Relaxed crystal structures

HgHfF6 (R-3), relaxed in r2SCAN:
{"group": "R-3", "cell": {"a": 5.389, "c": 15.498}, "sites": [["Hg", "3a", 0, 0, 0], ["Hf", "3b", 0, 0, 0.5], ["F", "18f", 0.0222, 0.3754, 0.2423]]}

PbGeF6 (R-3), relaxed in r2SCAN:
{"group": "R-3", "cell": {"a": 7.124, "c": 6.867}, "sites": [["Pb", "3a", 0, 0, 0], ["Ge", "3b", 0, 0, 0.5], ["F", "18f", 0.1511, 0.2296, 0.6579]]}

RaSnF6 (R-3), relaxed in r2SCAN:
{"group": "R-3", "cell": {"a": 7.54, "c": 7.531}, "sites": [["Ra", "3a", 0, 0, 0], ["Sn", "3b", 0, 0, 0.5], ["F", "18f", 0.1653, 0.2317, 0.6612]]}

RaPbF6 (R-3), relaxed in r2SCAN:
{"group": "R-3", "cell": {"a": 7.588, "c": 7.654}, "sites": [["Ra", "3a", 0, 0, 0], ["Pb", "3b", 0, 0, 0.5], ["F", "18f", 0.1765, 0.2354, 0.6718]]}

RaPbF6 (P21/c), relaxed in r2SCAN:
{"group": "P2_1/c", "cell": {"a": 6.736, "b": 9.653, "c": 9.55, "beta": 127.57}, "sites": [["Ra", "4e", 0.0959, 0.1809, 0.3604], ["Pb", "4e", 0.3833, 0.5382, 0.6342], ["F", "4e", 0.058, 0.0305, 0.8891], ["F", "4e", 0.1776, 0.7226, 0.5304], ["F", "4e", 0.2252, 0.0456, 0.6762], ["F", "4e", 0.3447, 0.1583, 0.2079], ["F", "4e", 0.4138, 0.5995, 0.8555], ["F", "4e", 0.4758, 0.6266, 0.4689]]}

RaPbF6 (Cmme), relaxed in r2SCAN:
{"group": "Cmme", "cell": {"a": 7.844, "b": 11.943, "c": 5.52}, "sites": [["Ra", "4g", 0, 0.25, 0.4293], ["Pb", "4a", 0.25, 0, 0], ["F", "8m", 0, 0.0596, 0.1737], ["F", "16o", 0.3038, 0.1297, 0.2438]]}
